Relaxed structures: Ba2InBiO6

The In and Bi atoms of Ba2InBiO6 were arranged in different patterns on the sites that they share. All patterns used one cell of 20 atoms with 4 of these sites, and the atoms and the lattice relaxed.

Ba2InBiO6 (Fm-3m), relaxed in r2SCAN (VASP):
{"group": "Fm-3m", "cell": {"a": 8.476}, "sites": [["Ba", "8c", 0.25, 0.25, 0.25], ["Bi", "4a", 0, 0, 0], ["In", "4b", 0, 0, 0.5], ["O", "24e", 0, 0, 0.2471]]}

Ba2InBiO6 (Fm-3m), relaxed in PBEsol (VASP):
{"group": "Fm-3m", "cell": {"a": 8.448}, "sites": [["Ba", "8c", 0.25, 0.25, 0.25], ["Bi", "4a", 0, 0, 0], ["In", "4b", 0, 0, 0.5], ["O", "24e", 0, 0, 0.2478]]}

Ba2InBiO6 (Fm-3m), relaxed in MS0 (VASP):
{"group": "Fm-3m", "cell": {"a": 8.503}, "sites": [["Ba", "8c", 0.25, 0.25, 0.25], ["Bi", "4a", 0, 0, 0], ["In", "4b", 0, 0, 0.5], ["O", "24e", 0, 0, 0.2477]]}

Ba2InBiO6 (P4/mmm), P4/mmm order with 67% unlike pairs, relaxed in r2SCAN (VASP):
{"group": "P4/mmm", "cell": {"a": 6.009, "c": 4.241}, "sites": [["Ba", "2e", 0, 0.5, 0.5], ["Bi", "1c", 0.5, 0.5, 0], ["In", "1a", 0, 0, 0], ["O", "1b", 0, 0, 0.5], ["O", "1d", 0.5, 0.5, 0.5], ["O", "4j", 0.2559, 0.2559, 0]]}

Ba2InBiO6 (P4/mmm), P4/mmm order with 67% unlike pairs, relaxed in PBEsol (VASP):
{"group": "P4/mmm", "cell": {"a": 5.986, "c": 4.227}, "sites": [["Ba", "2e", 0, 0.5, 0.5], ["Bi", "1c", 0.5, 0.5, 0], ["In", "1a", 0, 0, 0], ["O", "1b", 0, 0, 0.5], ["O", "1d", 0.5, 0.5, 0.5], ["O", "4j", 0.255, 0.255, 0]]}

Ba2InBiO6 (P4/mmm), P4/mmm order with 67% unlike pairs, relaxed in MS0 (VASP):
{"group": "P4/mmm", "cell": {"a": 6.027, "c": 4.256}, "sites": [["Ba", "2e", 0, 0.5, 0.5], ["Bi", "1c", 0.5, 0.5, 0], ["In", "1a", 0, 0, 0], ["O", "1b", 0, 0, 0.5], ["O", "1d", 0.5, 0.5, 0.5], ["O", "4j", 0.2552, 0.2552, 0]]}

Ba2InBiO6 (P4/mmm), P4/mmm order with 33% unlike pairs, relaxed in r2SCAN (VASP):
{"group": "P4/mmm", "cell": {"a": 4.243, "c": 8.54}, "sites": [["Ba", "2g", 0, 0, 0.2697], ["Bi", "1c", 0.5, 0.5, 0], ["In", "1d", 0.5, 0.5, 0.5], ["O", "2e", 0, 0.5, 0.5], ["O", "2f", 0, 0.5, 0], ["O", "2h", 0.5, 0.5, 0.2402]]}

Ba2InBiO6 (P4/mmm), P4/mmm order with 33% unlike pairs, relaxed in PBEsol (VASP):
{"group": "P4/mmm", "cell": {"a": 4.229, "c": 8.505}, "sites": [["Ba", "2g", 0, 0, 0.2701], ["Bi", "1c", 0.5, 0.5, 0], ["In", "1d", 0.5, 0.5, 0.5], ["O", "2e", 0, 0.5, 0.5], ["O", "2f", 0, 0.5, 0], ["O", "2h", 0.5, 0.5, 0.2419]]}

Ba2InBiO6 (P4/mmm), P4/mmm order with 33% unlike pairs, relaxed in MS0 (VASP):
{"group": "P4/mmm", "cell": {"a": 4.258, "c": 8.562}, "sites": [["Ba", "2g", 0, 0, 0.2697], ["Bi", "1c", 0.5, 0.5, 0], ["In", "1d", 0.5, 0.5, 0.5], ["O", "2e", 0, 0.5, 0.5], ["O", "2f", 0, 0.5, 0], ["O", "2h", 0.5, 0.5, 0.2415]]}
